Relaxed structures: F-43m ZnSe(110) on Cm ScAl3N4(010) [wurtzite (11-20)]

5 cells of ZnSe(110) on 2 of ScAl3N4(010), with [001] along [001]; the film is strained by +1.3% and −0.9% in the plane and +0.2% along its normal. The learned potential PET-MAD placed the film on the substrate, for up to three pairs of terminations. DFT then relaxed up to 6 Å on each side of the interface, with the rest of the substrate held and the rest of the film rigid, and the same atoms of each slab alone.

The interface (72 Al, 96 N, 24 Sc, 50 Se and 50 Zn atoms), relaxed in r2SCAN+rVV10:
292
Lattice="5.592 0 0 0.0007 20.2223 0 0 0 51.2" pbc="T T F"
Sc 2.716 4.989 6.664
N 4.553 9.406 6.745
Sc 2.717 15.1 6.664
N 4.553 19.517 6.745
N 4.642 4.471 6.947
N 4.642 14.582 6.947
N 2.857 1.934 7.03
N 2.779 6.927 7.025
N 2.858 12.045 7.03
N 2.779 17.038 7.025
Al 3.014 0.13 7.114
Al 4.407 7.66 7.148
Al 3.014 10.241 7.114
Al 4.408 17.771 7.148
Al 4.484 2.709 7.241
Al 4.484 12.82 7.241
Sc 0.026 10.06 8.34
Sc 0.026 20.172 8.34
N 1.727 4.414 8.358
Al 5.574 5.096 8.437
N 1.728 14.525 8.358
Al 5.574 15.207 8.437
N 0.006 2.033 8.535
Al 1.829 2.548 8.485
N 0.002 7.06 8.492
Al 1.869 7.601 8.48
N 2.005 9.515 8.478
N 0.006 12.145 8.535
Al 1.83 12.659 8.485
N 0.002 17.171 8.492
Al 1.869 17.712 8.48
N 2.005 19.626 8.478
Sc 2.772 5.04 10.016
N 4.581 9.48 10.016
Sc 2.773 15.152 10.016
N 4.581 19.592 10.016
Al 2.841 0.035 10.084
N 2.82 2.008 10.089
Al 4.686 2.615 10.126
N 4.776 4.523 10.081
N 2.784 7.117 10.104
Al 4.636 7.603 10.11
Al 2.841 10.146 10.084
N 2.82 12.119 10.089
Al 4.686 12.726 10.126
N 4.776 14.634 10.081
N 2.784 17.228 10.104
Al 4.636 17.714 10.11
Sc 0.001 -0.002 11.67
N 0.002 2.079 11.67
Al 1.863 2.544 11.67
N 1.758 4.414 11.67
Al 0.037 5.108 11.67
N 0.039 7.068 11.67
Al 1.907 7.681 11.67
N 1.998 9.583 11.67
Sc 0.002 10.11 11.67
N 0.003 12.19 11.67
Al 1.863 12.656 11.67
N 1.758 14.525 11.67
Al 0.037 15.219 11.67
N 0.04 17.179 11.67
Al 1.907 17.792 11.67
N 1.998 19.694 11.67
Al 2.833 0.052 13.271
N 2.835 2.012 13.271
Al 4.702 2.625 13.271
N 4.794 4.527 13.271
Sc 2.797 5.054 13.271
N 2.799 7.134 13.271
Al 4.659 7.6 13.271
N 4.554 9.47 13.271
Al 2.833 10.163 13.271
N 2.835 12.123 13.271
Al 4.703 12.736 13.271
N 4.794 14.639 13.271
Sc 2.798 15.165 13.271
N 2.799 17.245 13.271
Al 4.659 17.711 13.271
N 4.555 19.581 13.271
Sc 0.001 -0.002 14.872
N 0.002 2.079 14.872
Al 1.863 2.544 14.872
N 1.758 4.414 14.872
Al 0.037 5.108 14.872
N 0.039 7.068 14.872
Al 1.907 7.681 14.872
N 1.998 9.583 14.872
Sc 0.002 10.11 14.872
N 0.003 12.19 14.872
Al 1.863 12.656 14.872
N 1.758 14.525 14.872
Al 0.037 15.219 14.872
N 0.04 17.179 14.872
Al 1.907 17.792 14.872
N 1.998 19.694 14.872
Al 2.833 0.052 16.472
N 2.835 2.012 16.472
Al 4.702 2.625 16.472
N 4.794 4.527 16.472
Sc 2.797 5.054 16.472
N 2.799 7.134 16.472
Al 4.659 7.6 16.472
N 4.554 9.47 16.472
Al 2.833 10.163 16.472
N 2.835 12.123 16.472
Al 4.703 12.736 16.472
N 4.794 14.639 16.472
Sc 2.798 15.165 16.472
N 2.799 17.245 16.472
Al 4.659 17.711 16.472
N 4.555 19.581 16.472
Sc 0.001 -0.002 18.073
N 0.002 2.079 18.073
Al 1.863 2.544 18.073
N 1.758 4.414 18.073
Al 0.037 5.108 18.073
N 0.039 7.068 18.073
Al 1.907 7.681 18.073
N 1.998 9.583 18.073
Sc 0.002 10.11 18.073
N 0.003 12.19 18.073
Al 1.863 12.656 18.073
N 1.758 14.525 18.073
Al 0.037 15.219 18.073
N 0.04 17.179 18.073
Al 1.907 17.792 18.073
N 1.998 19.694 18.073
Al 4.695 2.606 19.641
N 4.777 4.509 19.648
N 2.809 7.114 19.63
Al 4.655 7.621 19.65
Al 4.685 12.739 19.628
Al 2.842 0.041 19.686
N 2.833 2.003 19.659
Sc 2.792 5.041 19.695
N 4.568 9.499 19.717
Al 2.825 10.156 19.685
N 2.822 12.137 19.651
N 4.781 14.652 19.682
Sc 2.777 15.142 19.733
N 2.812 17.22 19.657
Al 4.671 17.712 19.672
N 4.582 19.591 19.721
N 0.009 2.04 21.178
Al 1.85 2.528 21.232
Al 0.029 5.098 21.221
N 0.034 7.042 21.192
Al 1.886 7.647 21.194
N 5.57 12.194 21.167
Al 1.821 12.648 21.203
Al 1.926 17.757 21.236
N 1.759 4.405 21.33
N 1.95 9.547 21.258
Al 0.014 15.204 21.312
N 0.053 17.169 21.25
N 2.006 19.665 21.3
Sc 5.556 10.119 21.398
N 1.769 14.533 21.421
Sc 5.591 20.199 21.389
N 2.833 7.042 22.739
N 2.874 2.003 22.818
Al 4.728 2.559 22.791
N 4.753 4.453 22.803
Al 4.66 7.556 22.806
N 2.806 12.025 22.755
Al 4.625 12.652 22.761
N 2.874 17.193 22.847
Al 2.815 0.064 22.908
Al 2.757 10.068 22.898
N 4.715 14.555 22.905
Al 4.709 17.669 22.892
Sc 2.789 5.002 22.97
N 4.473 9.388 22.972
N 4.537 19.54 23.033
Sc 2.741 15.118 23.126
N 0.001 11.819 24.045
N 0.155 1.859 24.125
Al 1.605 12.507 24.058
Al 1.765 17.906 24.137
Al 0.108 5.179 24.186
N 0.14 6.951 24.194
Al 1.808 7.621 24.174
N 0.257 16.956 24.227
Al 1.783 2.557 24.268
N 1.808 9.434 24.428
Al 0.068 15.157 24.435
N 1.849 19.704 24.472
N 1.655 4.364 24.603
Sc 5.441 0.041 24.705
Sc 5.383 9.995 24.685
N 1.65 14.201 24.743
Zn 2.401 0.282 26.286
Se 3.496 2.513 26.363
Se 3.328 6.872 26.358
Zn 2.325 9.212 26.373
Zn 2.181 4.688 26.457
Se 3.637 11.189 26.545
Zn 2.323 13.438 26.469
Se 4.206 14.939 26.52
Se 4.033 18.783 26.602
Zn 2.882 16.799 27.057
Zn 4.923 6.877 28.244
Se 0.953 0.722 28.315
Zn 4.987 2.663 28.325
Se 0.771 8.907 28.294
Se 0.68 4.772 28.364
Zn 5.062 10.976 28.463
Se 1.044 12.899 28.471
Se 1.066 16.927 28.554
Zn 5.345 14.883 28.655
Zn 5.257 18.964 28.651
Zn 2.216 4.814 30.32
Zn 2.223 8.817 30.325
Zn 2.293 0.807 30.39
Se 3.675 2.796 30.401
Se 3.65 6.822 30.374
Se 3.691 10.823 30.463
Zn 2.383 12.849 30.486
Se 3.742 14.899 30.456
Se 3.706 18.992 30.486
Zn 2.427 16.938 30.556
Se 0.907 0.754 32.421
Zn 5.114 2.777 32.422
Se 0.907 4.799 32.421
Zn 5.114 6.821 32.422
Se 0.907 8.843 32.421
Zn 5.114 10.866 32.422
Se 0.907 12.887 32.421
Zn 5.114 14.91 32.422
Se 0.907 16.932 32.421
Zn 5.114 18.954 32.422
Zn 2.318 0.754 34.421
Se 3.703 2.776 34.42
Zn 2.318 4.799 34.421
Se 3.703 6.821 34.42
Zn 2.318 8.843 34.421
Se 3.703 10.865 34.42
Zn 2.318 12.888 34.421
Se 3.703 14.91 34.42
Zn 2.318 16.932 34.421
Se 3.703 18.954 34.42
Se 0.907 0.754 36.42
Zn 5.114 2.777 36.42
Se 0.907 4.799 36.42
Zn 5.114 6.821 36.42
Se 0.907 8.843 36.42
Zn 5.114 10.866 36.42
Se 0.907 12.887 36.42
Zn 5.114 14.91 36.42
Se 0.907 16.932 36.42
Zn 5.114 18.954 36.42
Zn 2.318 0.754 38.419
Se 3.703 2.776 38.419
Zn 2.318 4.799 38.419
Se 3.703 6.821 38.419
Zn 2.318 8.843 38.419
Se 3.703 10.865 38.419
Zn 2.318 12.888 38.419
Se 3.703 14.91 38.419
Zn 2.318 16.932 38.419
Se 3.703 18.954 38.419
Se 0.923 0.76 40.431
Zn 5.122 2.783 40.392
Se 0.923 4.804 40.431
Zn 5.122 6.827 40.392
Se 0.923 8.849 40.431
Zn 5.122 10.872 40.392
Se 0.924 12.893 40.431
Zn 5.122 14.916 40.392
Se 0.924 16.938 40.431
Zn 5.123 18.961 40.392
Se 3.698 2.786 42.391
Se 3.698 6.83 42.391
Se 3.698 10.875 42.391
Se 3.698 14.919 42.391
Se 3.698 18.964 42.391
Zn 2.303 0.764 42.487
Zn 2.303 4.809 42.487
Zn 2.303 8.853 42.487
Zn 2.303 12.898 42.487
Zn 2.304 16.942 42.487
Zn 5.523 2.787 43.937
Zn 5.523 6.832 43.937
Zn 5.523 10.876 43.937
Zn 5.523 14.92 43.937
Zn 5.523 18.965 43.937
Se 1.031 0.764 44.558
Se 1.032 4.809 44.558
Se 1.032 8.853 44.558
Se 1.032 12.898 44.558
Se 1.032 16.942 44.558

The strained slab of F-43m ZnSe(110) alone (50 Se and 50 Zn atoms), relaxed in r2SCAN+rVV10:
100
Lattice="5.592 0 0 0.0007 20.2223 0 0 0 32" pbc="T T F"
Se 3.838 2.777 6.862
Se 3.838 6.822 6.862
Se 3.838 10.866 6.862
Se 3.838 14.911 6.862
Se 3.838 18.955 6.862
Zn 2.737 0.755 7.483
Zn 2.737 4.8 7.483
Zn 2.737 8.845 7.483
Zn 2.737 12.889 7.483
Zn 2.738 16.933 7.483
Zn 5.11 2.777 8.933
Zn 5.11 6.822 8.933
Zn 5.11 10.866 8.933
Zn 5.11 14.91 8.933
Zn 5.11 18.955 8.933
Se 0.912 0.754 9.03
Se 0.912 4.799 9.03
Se 0.912 8.843 9.03
Se 0.913 12.888 9.03
Se 0.913 16.932 9.03
Zn 2.337 0.751 11.027
Se 3.73 2.773 10.99
Zn 2.337 4.796 11.027
Se 3.73 6.817 10.99
Zn 2.337 8.84 11.027
Se 3.73 10.861 10.99
Zn 2.337 12.884 11.027
Se 3.731 14.906 10.99
Zn 2.338 16.929 11.027
Se 3.731 18.95 10.99
Se 0.917 0.745 13.001
Zn 5.124 2.767 13.002
Se 0.917 4.789 13.001
Zn 5.124 6.811 13.002
Se 0.917 8.833 13.001
Zn 5.124 10.856 13.002
Se 0.917 12.878 13.001
Zn 5.125 14.9 13.002
Se 0.917 16.922 13.001
Zn 5.125 18.945 13.002
Zn 2.328 0.745 15.001
Se 3.713 2.767 15
Zn 2.328 4.789 15.001
Se 3.713 6.811 15
Zn 2.328 8.834 15.001
Se 3.713 10.856 15
Zn 2.328 12.878 15.001
Se 3.713 14.9 15
Zn 2.329 16.923 15.001
Se 3.713 18.945 15
Se 0.917 0.745 17
Zn 5.124 2.767 17
Se 0.917 4.789 17
Zn 5.124 6.811 17
Se 0.917 8.833 17
Zn 5.124 10.856 17
Se 0.917 12.878 17
Zn 5.125 14.9 17
Se 0.917 16.922 17
Zn 5.125 18.945 17
Zn 2.328 0.745 18.999
Se 3.713 2.767 18.999
Zn 2.328 4.789 18.999
Se 3.713 6.811 18.999
Zn 2.328 8.834 18.999
Se 3.713 10.856 18.999
Zn 2.328 12.878 18.999
Se 3.713 14.9 18.999
Zn 2.329 16.923 18.999
Se 3.713 18.945 18.999
Se 0.933 0.75 21.011
Zn 5.132 2.773 20.972
Se 0.933 4.795 21.011
Zn 5.132 6.818 20.972
Se 0.933 8.839 21.011
Zn 5.133 10.862 20.972
Se 0.934 12.884 21.011
Zn 5.133 14.907 20.972
Se 0.934 16.928 21.011
Zn 5.133 18.951 20.972
Se 3.708 2.776 22.971
Se 3.708 6.821 22.971
Se 3.708 10.865 22.971
Se 3.708 14.91 22.971
Se 3.708 18.954 22.971
Zn 2.313 0.755 23.067
Zn 2.313 4.799 23.067
Zn 2.313 8.844 23.067
Zn 2.313 12.888 23.067
Zn 2.314 16.933 23.067
Zn 5.533 2.777 24.517
Zn 5.533 6.822 24.517
Zn 5.533 10.866 24.517
Zn 5.533 14.911 24.517
Zn 5.533 18.955 24.517
Se 1.042 0.755 25.138
Se 1.042 4.799 25.138
Se 1.042 8.844 25.138
Se 1.042 12.888 25.138
Se 1.042 16.933 25.138
